Relaxed surfaces of Zn2AlO2N (Cmc21)

Miller indices refer to the conventional cell with roughly a = 3.2 Å, b = 16.6 Å, c = 5.1 Å. A slab's termination, or an adsorbate's site, needn't be the most stable one. Unless it was free, the lattice is the bulk crystal's, which may come from another functional.

A (010) slab (4 Al, 4 N, 8 O and 8 Zn atoms), relaxed in r2SCAN:
24
Lattice="3.16 0 0 0 5.1215 0 0 0 28.8001" pbc="T T F"
O 0 3.057 6.959
Zn 0 4.868 7.286
Zn 1.58 2.577 7.975
O 1.58 0.544 8.069
Al 1.58 0.031 9.852
N 1.58 3.28 9.892
N 0 0.721 10.577
Al 0 2.604 10.641
Zn 0 0.024 12.43
O 0 3.106 12.405
Zn 1.58 2.52 13.445
O 1.58 0.541 13.505
O 1.58 3.102 15.295
Zn 1.58 5.081 15.356
O 0 0.545 16.395
Zn 0 2.584 16.37
Al 0 0.043 18.159
N 0 3.282 18.224
N 1.58 0.719 18.908
Al 1.58 2.592 18.948
O 1.58 3.105 20.731
Zn 1.58 0.017 20.826
Zn 0 2.307 21.514
O 0 0.497 21.841

A (130) slab (8 Al, 8 N, 16 O and 16 Zn atoms), relaxed in r2SCAN:
48
Lattice="5.1215 0 0 0 9.5874 0 0 0 23.2281" pbc="T T F"
O 0.508 0.034 7.019
O 0.549 3.312 7.12
N 0.723 6.26 7.052
Zn 2.334 0 7.297
Zn 2.42 3.327 7.347
Al 2.439 6.348 7.371
Zn 0.028 7.899 7.695
Zn 5.069 1.647 7.835
O 3.124 7.909 7.844
O 3.097 1.614 7.921
Al 0.046 4.818 7.929
N 3.294 4.896 8.06
N 0.723 4.689 9.731
O 0.543 1.735 9.824
Al 2.589 4.777 9.836
O 0.54 8.033 9.768
Zn 2.493 8.002 9.839
Zn 2.57 1.737 9.884
Zn 0.042 6.32 10.593
O 3.11 6.316 10.645
O 3.106 0.022 10.689
Zn 5.087 0.05 10.655
Al 0.042 3.249 10.697
N 3.288 3.335 10.78
N 0.727 3.127 12.448
Al 2.602 3.214 12.531
O 0.545 6.44 12.54
O 0.549 0.147 12.583
Zn 2.602 0.143 12.636
Zn 2.527 6.413 12.573
Zn 0.009 4.726 13.344
Al 0.028 1.686 13.392
O 3.104 4.728 13.404
Zn 5.054 8.048 13.389
N 3.284 1.774 13.497
O 3.101 8.017 13.46
N 0.734 1.567 15.168
Al 2.606 1.645 15.299
O 0.536 4.849 15.307
Zn 2.509 4.816 15.393
O 0.563 8.142 15.384
Zn 2.588 8.151 15.533
Al 4.999 0.115 15.857
Zn 4.98 3.136 15.881
Zn 4.895 6.463 15.931
O 3.11 3.151 16.108
N 3.284 0.203 16.176
O 3.068 6.429 16.209

A (110) slab (8 Al, 8 N, 16 O and 16 Zn atoms), relaxed in r2SCAN:
48
Lattice="5.1215 0 0 0 8.4822 0 0 0 25.6185" pbc="T T F"
O 0.574 2.608 6.919
Zn 2.464 2.751 7.093
N 3.293 4.407 7.374
Al 5.016 4.077 7.553
O 0.537 7.895 7.997
Zn 5.077 1.203 8.139
O 3.099 1.237 8.206
Zn 2.386 7.963 8.221
N 0.726 4.758 9.033
Al 2.598 4.871 9.009
Zn 0.006 6.582 9.299
O 3.098 6.587 9.366
O 0.53 1.986 10.003
Zn 2.578 2.004 10.026
Al 0.029 3.691 10.432
N 3.274 3.811 10.435
O 0.524 7.299 11.119
Zn 2.499 7.27 11.155
Zn 5.075 0.654 11.344
O 3.088 0.626 11.362
N 0.716 4.133 12.11
Al 2.589 4.233 12.124
Zn 0.016 5.948 12.473
O 3.093 5.951 12.489
O 0.532 1.354 13.13
Zn 2.577 1.357 13.145
Al 0.029 3.072 13.494
N 3.276 3.172 13.508
O 0.527 6.679 14.257
Zn 2.514 6.65 14.274
O 3.085 0.006 14.499
Zn 5.059 0.035 14.464
N 0.713 3.494 15.184
Al 2.59 3.614 15.187
Zn 0.017 5.301 15.592
O 3.09 5.319 15.616
O 0.537 0.718 16.253
Zn 2.566 0.723 16.319
Al 0.037 2.434 16.609
N 3.287 2.547 16.586
O 0.538 6.068 17.412
Zn 4.947 7.824 17.397
Zn 2.517 6.102 17.48
O 3.097 7.892 17.622
Al 2.455 3.228 18.066
N 0.733 2.898 18.245
Zn 5.025 4.554 18.526
O 3.135 4.697 18.7

A (150) slab (10 Al, 10 N, 20 O and 20 Zn atoms), relaxed in r2SCAN:
60
Lattice="5.1215 0 0 0 11.483 0 0 0 24.9665" pbc="T T F"
O 0.56 0.797 6.976
Zn 2.446 0.687 7.194
O 3.065 10.38 7.344
Zn 4.899 10.661 7.518
N 0.727 3.706 7.621
Al 2.447 3.7 7.94
Al 0.049 2.095 8.116
N 3.29 2.114 8.245
O 0.523 7.005 8.391
Zn 0.038 5.161 8.624
Zn 2.359 6.894 8.642
O 3.128 5.113 8.767
Zn 2.567 10.101 9.224
O 0.534 10.12 9.252
O 3.105 8.26 9.712
Zn 5.072 8.274 9.678
N 0.716 1.533 9.84
Al 2.589 1.589 9.95
Al 0.035 11.393 10.47
N 3.279 11.444 10.531
O 0.542 4.807 10.68
Zn 2.501 4.754 10.734
Zn 0.046 2.936 11.053
O 3.107 2.909 11.095
O 0.543 7.964 11.572
Zn 2.578 7.956 11.608
O 3.105 6.082 11.987
Zn 5.088 6.112 11.973
N 0.723 10.863 12.128
Al 2.595 10.935 12.201
Al 0.034 9.244 12.766
N 3.283 9.315 12.838
O 0.544 2.613 12.979
Zn 2.527 2.583 12.993
Zn 0.017 0.739 13.359
O 3.104 0.732 13.394
O 0.547 5.787 13.872
Zn 2.607 5.76 13.914
Zn 5.061 3.942 14.232
O 3.103 3.889 14.287
N 0.719 8.735 14.436
Al 2.596 8.786 14.496
Al 0.028 7.106 15.016
N 3.277 7.162 15.126
O 0.544 0.436 15.255
Zn 2.512 0.422 15.288
Zn 0.006 10.078 15.742
O 3.094 10.059 15.714
O 0.568 3.582 16.2
Zn 4.92 1.801 16.324
Zn 2.599 3.535 16.343
O 3.084 1.691 16.575
N 0.729 6.581 16.722
Al 2.61 6.6 16.851
Al 5.008 4.995 17.026
N 3.288 4.989 17.346
Zn 2.339 9.518 17.448
O 0.504 9.799 17.622
Zn 5.007 8.008 17.773
O 3.121 7.899 17.99
